Relaxed structures: I4/mcm W5Si3(100) on Pmn21 AgCd2GaS4(100)

2 cells of W5Si3(100) on 2 of AgCd2GaS4(100), with [010] along [01-1]; the film is strained by +0.8% and −4.2% in the plane and +1.4% along its normal. The learned potential PET-MAD placed the film on the substrate, for up to three pairs of terminations. DFT then relaxed up to 6 Å on each side of the interface, with the rest of the substrate held and the rest of the film rigid, and the same atoms of each slab alone.

The interface (12 Ag, 24 Cd, 12 Ga, 48 S, 36 Si and 60 W atoms), relaxed in r2SCAN+rVV10:
192
Lattice="6.6091 6.9023 0 -6.6091 6.9023 0 0 0 51.84" pbc="T T F"
S -4.349 8.338 6.606
S 2.26 8.338 6.606
S -0.699 5.937 6.702
S -0.699 12.839 6.702
Ga 0.283 0.88 7.333
Ag -3.08 6.31 7.314
Ag 3.529 6.31 7.314
Ga 0.283 7.782 7.333
Cd 0.031 4.655 8.735
Cd 0.031 11.557 8.735
S -0.746 2.232 8.785
Cd -3.31 9.129 8.758
S -0.746 9.135 8.785
Cd 3.299 9.129 8.758
S -4.037 4.667 8.989
S 2.572 4.667 8.989
Ag 0.047 1.029 10.947
S -1.01 5.622 10.858
Ga -3.289 5.684 10.882
Ga 3.32 5.684 10.882
S -4.026 7.848 10.855
S 2.583 7.848 10.855
Ag 0.047 7.931 10.947
S -1.01 12.524 10.858
S -4.042 4.667 12.773
S 2.567 4.667 12.773
Cd 0.03 4.659 12.933
Cd -3.274 9.146 12.888
Cd 3.335 9.146 12.888
Cd 0.03 11.561 12.933
S -0.737 2.236 13.048
S -0.737 9.138 13.048
Ga 0.011 1.214 14.944
Ag -3.297 5.79 14.944
Ag 3.312 5.79 14.944
S -0.762 5.974 14.944
S -4.323 8.129 14.944
Ga 0.011 8.116 14.944
S 2.287 8.129 14.944
S -0.762 12.876 14.944
S -0.737 2.236 16.841
S -0.737 9.138 16.841
Cd 0.03 4.659 16.956
Cd -3.274 9.146 17
Cd 3.335 9.146 17
Cd 0.03 11.561 16.956
S -4.042 4.667 17.116
S 2.567 4.667 17.116
Ag 0.008 1.112 19.012
Ga -3.293 5.688 19.012
S -1.018 5.676 19.012
Ga 3.316 5.688 19.012
S -4.067 7.831 19.012
S 2.542 7.831 19.012
Ag 0.008 8.015 19.012
S -1.018 12.578 19.012
S -4.042 4.667 20.908
S 2.567 4.667 20.908
Cd -3.274 9.146 21.023
Cd 3.335 9.146 21.023
Cd 0.03 4.659 21.068
Cd 0.03 11.561 21.068
S -0.737 2.236 21.183
S -0.737 9.138 21.183
Ga 0.011 1.214 23.079
Ag -3.297 5.79 23.079
Ag 3.312 5.79 23.079
S -0.762 5.974 23.079
S -4.323 8.129 23.079
Ga 0.011 8.116 23.079
S 2.287 8.129 23.079
S -0.762 12.876 23.079
S -0.623 2.184 25.031
S -4.192 4.546 25.02
S -0.784 9.121 24.984
Cd 3.502 9.168 25.032
Cd 0.059 4.625 25.104
Cd -3.315 9.098 25.144
Cd -0.112 11.607 25.188
S 2.632 4.661 25.293
Ag 0.203 7.563 26.757
Ga -3.407 5.555 26.854
S -4.452 7.594 26.907
Ga 3.342 5.808 27.143
S 2.686 7.968 27.096
S -1.186 5.446 27.207
S -1.02 12.464 27.434
Ag -0.18 0.789 28.42
Cd -3.448 9.021 28.607
S 2.43 11.179 28.663
S 1.863 5.174 28.77
S -0.914 8.661 28.869
Cd 3.017 8.718 29.571
Cd -1.938 4.818 29.703
Cd 0.245 11.912 29.764
S 0.142 2.543 30.14
W 2.311 3.741 30.701
W 1.647 6.496 30.782
W -1.705 9.948 30.768
W -0.894 7.25 30.853
Si 4.015 5.47 31.561
Si -3.351 8.165 31.568
Si 0.736 8.983 31.636
Si -0.03 4.86 31.66
W 0.953 2.366 32.5
W 2.981 7.877 32.486
W -0.329 11.322 32.488
W -2.285 5.84 32.565
Si -2.967 3.401 32.965
Si -4.619 5.13 33.028
Si -6.285 6.848 32.97
Si -1.326 1.661 33.081
W 1.998 5.144 33.272
W 0.363 6.897 33.337
W -1.325 8.592 33.266
W -2.997 10.295 33.271
W -0.674 4.08 33.962
W 4.642 6.159 33.952
W -3.993 7.546 33.954
W 1.364 9.635 33.993
Si 1.686 3.102 34.891
Si -1.613 6.575 34.902
Si 2.323 7.164 34.902
Si -1.022 10.606 34.876
W 0.001 1.319 35.365
W -3.308 4.784 35.364
W 3.989 8.96 35.364
W 0.673 12.391 35.351
W 3.334 4.809 35.915
W 0.652 5.451 35.918
W 0.036 8.277 35.935
W -2.655 8.903 35.932
Si 5.01 6.579 36.449
Si -4.333 7.138 36.45
Si -1.026 3.695 36.461
Si 1.709 10.037 36.466
W 2.647 7.544 37.349
W -0.658 10.995 37.349
W 1.336 2.731 37.353
W -1.969 6.182 37.353
W -1.31 1.683 38.09
W -2.963 3.408 38.094
W -4.615 5.134 38.09
Si 1.993 5.138 38.093
W -6.268 6.859 38.094
Si 0.341 6.863 38.09
Si -1.311 8.589 38.093
Si -2.964 10.314 38.09
W -0.315 4.455 38.831
W 4.299 5.82 38.834
W -3.619 7.907 38.831
W 0.994 9.271 38.834
Si 0.637 1.981 39.727
Si -2.667 5.432 39.727
Si 3.35 8.29 39.729
Si 0.045 11.741 39.729
W 2.31 3.753 40.24
W 1.672 6.524 40.243
W -0.995 7.204 40.24
W -1.632 9.975 40.243
W -1.675 3.023 40.84
W -4.98 6.475 40.84
W 5.66 7.253 40.843
W 2.355 10.704 40.843
Si 0.012 4.836 41.252
Si 3.973 5.434 41.254
Si -3.292 8.287 41.252
Si 0.669 8.885 41.254
W 0.956 2.361 42.211
W -2.349 5.812 42.211
W 3.027 7.911 42.216
W -0.277 11.363 42.216
W 1.992 5.137 42.863
W 0.338 6.861 42.875
W -1.312 8.588 42.863
W -2.967 10.312 42.875
Si -2.962 3.41 43.182
Si -6.267 6.861 43.182
Si -1.312 1.684 43.293
Si -4.616 5.135 43.293
W -0.622 4.158 43.597
W 4.607 6.112 43.598
W -3.927 7.609 43.597
W 1.303 9.563 43.598
Si 1.55 2.987 44.631
Si -1.755 6.438 44.631
Si 2.433 7.283 44.639
Si -0.871 10.735 44.639
W 3.264 4.718 45.289
W 0.712 5.555 45.287
W -0.041 8.169 45.289
W -2.592 9.007 45.287

The strained slab of I4/mcm W5Si3(100) alone (36 Si and 60 W atoms), relaxed in r2SCAN+rVV10:
96
Lattice="6.6091 6.9023 0 -6.6091 6.9023 0 0 0 28" pbc="T T F"
W 2.345 3.779 6.809
W 1.67 6.481 6.809
W -0.96 7.23 6.809
W -1.634 9.932 6.809
Si -0.092 4.709 7.338
Si 4.107 5.549 7.338
Si -3.397 8.16 7.338
Si 0.803 9.001 7.338
W 1.045 2.392 8.493
W -2.26 5.844 8.493
W 2.971 7.867 8.492
W -0.334 11.318 8.492
Si -1.297 1.679 8.896
Si -2.949 3.404 8.862
Si -4.601 5.13 8.896
Si -6.253 6.855 8.862
W 2.008 5.13 9.148
W -1.297 8.581 9.148
W 0.355 6.855 9.186
W -2.949 10.306 9.186
W -0.656 4.095 9.862
W 4.672 6.165 9.861
W -3.961 7.546 9.862
W 1.368 9.616 9.861
Si 1.693 3.126 10.814
Si -1.611 6.577 10.814
Si 2.322 7.133 10.812
Si -0.983 10.584 10.812
W 0.005 1.314 11.255
W -3.299 4.765 11.255
W 4.011 8.945 11.254
W 0.706 12.396 11.254
W 3.353 4.806 11.825
W 0.662 5.453 11.825
W 0.049 8.258 11.825
W -2.642 8.904 11.825
Si -1.013 3.684 12.363
Si 5.029 6.574 12.362
Si -4.317 7.136 12.363
Si 1.724 10.025 12.362
W 1.352 2.724 13.261
W -1.953 6.176 13.261
W 2.663 7.538 13.257
W -0.642 10.989 13.257
W -1.294 1.676 13.998
W -2.947 3.401 14.002
W -4.599 5.127 13.998
Si 2.009 5.131 14.001
W -6.252 6.852 14.002
Si 0.357 6.856 13.998
Si -1.295 8.582 14.001
Si -2.948 10.307 13.998
W -0.299 4.449 14.738
W 4.315 5.813 14.742
W -3.603 7.9 14.738
W 1.01 9.264 14.742
Si 0.653 1.974 15.635
Si -2.651 5.425 15.635
Si 3.366 8.284 15.637
Si 0.061 11.735 15.637
W 2.326 3.746 16.148
W -0.979 7.197 16.148
W 1.688 6.517 16.151
W -1.616 9.968 16.151
W -1.659 3.017 16.747
W -4.964 6.468 16.747
W 5.676 7.247 16.751
W 2.371 10.698 16.751
Si 0.028 4.83 17.16
Si 3.989 5.427 17.162
Si -3.276 8.281 17.16
Si 0.685 8.878 17.162
W 0.972 2.354 18.119
W -2.333 5.806 18.119
W 3.043 7.905 18.124
W -0.261 11.356 18.124
W 2.008 5.13 18.771
W 0.354 6.854 18.783
W -1.296 8.581 18.771
W -2.951 10.305 18.783
Si -2.946 3.403 19.09
Si -6.251 6.854 19.09
Si -1.296 1.677 19.201
Si -4.6 5.128 19.201
W -0.606 4.151 19.505
W 4.623 6.105 19.506
W -3.911 7.602 19.505
W 1.319 9.556 19.506
Si 1.566 2.98 20.539
Si -1.739 6.431 20.539
Si 2.449 7.277 20.547
Si -0.855 10.728 20.547
W 3.28 4.712 21.197
W 0.728 5.549 21.195
W -0.025 8.163 21.197
W -2.576 9 21.195

The interface (12 Ag, 24 Cd, 12 Ga, 48 S, 36 Si and 60 W atoms), relaxed in r2SCAN+rVV10:
192
Lattice="6.6091 6.9023 0 -6.6091 6.9023 0 0 0 51.84" pbc="T T F"
S -3.925 4.896 6.612
S 2.685 4.896 6.612
S -0.669 2.275 7.171
S -0.669 9.177 7.171
Cd 0.461 4.504 7.467
Cd -3.073 9.73 7.541
Cd 3.536 9.73 7.541
Cd 0.461 11.406 7.467
Ag -3.375 5.634 8.957
Ag 3.234 5.634 8.957
S -4.268 8.111 9.05
S 2.342 8.111 9.05
Ga 0.045 1.249 9.053
S -0.772 6.006 9.064
Ga 0.045 8.152 9.053
S -0.772 12.908 9.064
S -0.717 2.262 10.968
S -0.717 9.165 10.968
Cd 0.034 4.694 11.071
Cd -3.259 9.117 11.129
Cd 3.35 9.117 11.129
Cd 0.034 11.596 11.071
S -4.028 4.654 11.227
S 2.581 4.654 11.227
Ag 0.008 1.112 13.129
Ga -3.293 5.688 13.129
S -1.018 5.676 13.129
Ga 3.316 5.688 13.129
S -4.067 7.831 13.129
S 2.542 7.831 13.129
Ag 0.008 8.015 13.129
S -1.018 12.578 13.129
S -4.042 4.667 15.025
S 2.567 4.667 15.025
Cd -3.274 9.146 15.14
Cd 3.335 9.146 15.14
Cd 0.03 4.659 15.185
Cd 0.03 11.561 15.185
S -0.737 2.236 15.3
S -0.737 9.138 15.3
Ga 0.011 1.214 17.197
Ag -3.297 5.79 17.197
Ag 3.312 5.79 17.197
S -0.762 5.974 17.197
S -4.323 8.129 17.197
Ga 0.011 8.116 17.197
S 2.287 8.129 17.197
S -0.762 12.876 17.197
S -0.737 2.236 19.093
S -0.737 9.138 19.093
Cd 0.03 4.659 19.208
Cd 0.03 11.561 19.208
Cd -3.274 9.146 19.253
Cd 3.335 9.146 19.253
S -4.042 4.667 19.368
S 2.567 4.667 19.368
Ag 0.008 1.112 21.264
Ga -3.293 5.688 21.264
S -1.018 5.676 21.264
Ga 3.316 5.688 21.264
S -4.067 7.831 21.264
S 2.542 7.831 21.264
Ag 0.008 8.015 21.264
S -1.018 12.578 21.264
S -4.042 4.667 23.16
S 2.567 4.667 23.16
Cd 0.03 4.659 23.32
Cd -3.274 9.146 23.276
Cd 3.335 9.146 23.276
Cd 0.03 11.561 23.32
S -0.737 2.236 23.436
S -0.737 9.138 23.436
Ag 3.227 6.26 25.074
S -4.35 7.863 25.133
Ga -0.002 1.02 25.205
S -0.802 6.081 25.276
S -0.867 12.749 25.346
Ga 0.082 8.248 25.403
S 2.33 8.521 25.519
Ag -3.331 5.525 25.568
Cd 0.219 4.352 26.735
S 2.715 4.449 26.953
S -0.726 2.044 27.067
Cd -3.31 8.857 27.135
S -0.801 9.148 27.354
Cd -0.37 11.675 27.631
S -4.433 4.924 27.82
Cd 3.497 9.615 27.972
S 2.16 7.508 28.72
S -1.076 4.829 28.946
Ga 2.503 5.189 29.078
Ag 0.414 1.862 29.299
S -3.742 8.097 29.491
S 4.906 5.829 29.854
Ga -3.799 5.861 29.861
Ag -1.194 8.342 29.919
W 3.757 7.961 30.622
W -2.179 3.668 30.734
W 0.5 4.569 30.793
W 1.148 7.186 30.865
Si -0.44 1.983 31.58
Si 2.067 9.627 31.584
Si 2.758 5.379 31.726
Si -1.19 6.259 31.665
W -3.486 5.127 32.424
W 5.078 6.482 32.397
W 1.771 3.096 32.636
W -0.17 8.558 32.6
Si -4.152 7.54 33.017
Si -2.504 9.263 33.033
Si -0.84 10.993 33.009
Si 0.8 12.716 32.982
W 4.126 9.238 33.239
W -0.855 4.073 33.273
W 2.474 7.527 33.288
W 0.789 5.821 33.355
W 0.153 1.297 33.939
W 3.516 4.775 34.008
W -1.886 6.848 34.011
W 1.455 10.305 33.966
Si 1.105 3.801 34.932
Si -2.823 4.364 34.868
Si 4.448 7.243 34.878
Si 0.518 7.842 34.922
W -4.485 6.165 35.347
W -3.818 8.9 35.375
W -1.191 9.617 35.375
W -0.499 12.345 35.354
W -1.154 2.691 35.919
W -0.553 5.485 35.935
W 2.167 6.129 35.938
W 2.773 8.922 35.915
Si 0.521 0.908 36.449
Si 3.83 4.361 36.479
Si -2.218 7.255 36.476
Si 1.095 10.7 36.457
W 1.465 3.402 37.36
W -3.15 4.764 37.356
W 4.769 6.853 37.36
W 0.154 8.215 37.356
Si -0.845 4.083 38.097
Si 0.807 5.808 38.1
W -4.15 7.53 38.101
Si 2.46 7.534 38.097
W -2.498 9.256 38.097
Si 4.112 9.26 38.1
W -0.845 10.981 38.101
W 0.806 12.707 38.097
W -0.189 1.675 38.837
W 3.115 5.126 38.837
W -1.498 6.491 38.841
W 1.807 9.942 38.841
Si 2.164 2.652 39.734
Si -3.854 5.51 39.736
Si 5.468 6.103 39.734
Si -0.549 8.961 39.736
W 0.491 4.424 40.248
W 3.795 7.875 40.248
W -2.176 3.743 40.25
W 1.129 7.194 40.25
W -5.438 7.145 40.846
W -2.859 7.924 40.85
W -2.133 10.597 40.846
W 0.446 11.375 40.85
Si -0.516 2.056 41.259
Si 2.788 5.507 41.259
Si -1.173 6.104 41.261
Si 2.132 9.556 41.261
W 1.845 3.032 42.218
W -3.531 5.131 42.223
W 5.15 6.483 42.218
W -0.226 8.582 42.223
W -0.841 4.08 42.882
W 0.808 5.808 42.87
W 2.463 7.531 42.882
W 4.113 9.259 42.87
Si -4.151 7.532 43.189
Si -0.846 10.983 43.189
Si -2.497 9.257 43.3
Si 0.808 12.708 43.3
W 0.118 1.377 43.604
W 3.423 4.829 43.604
W -1.807 6.783 43.605
W 1.498 10.234 43.605
Si 1.251 3.657 44.638
Si -2.937 4.503 44.646
Si 4.556 7.109 44.638
Si 0.367 7.954 44.646
W -1.216 2.775 45.294
W -0.463 5.389 45.296
W 2.088 6.226 45.294
W 2.842 8.84 45.296
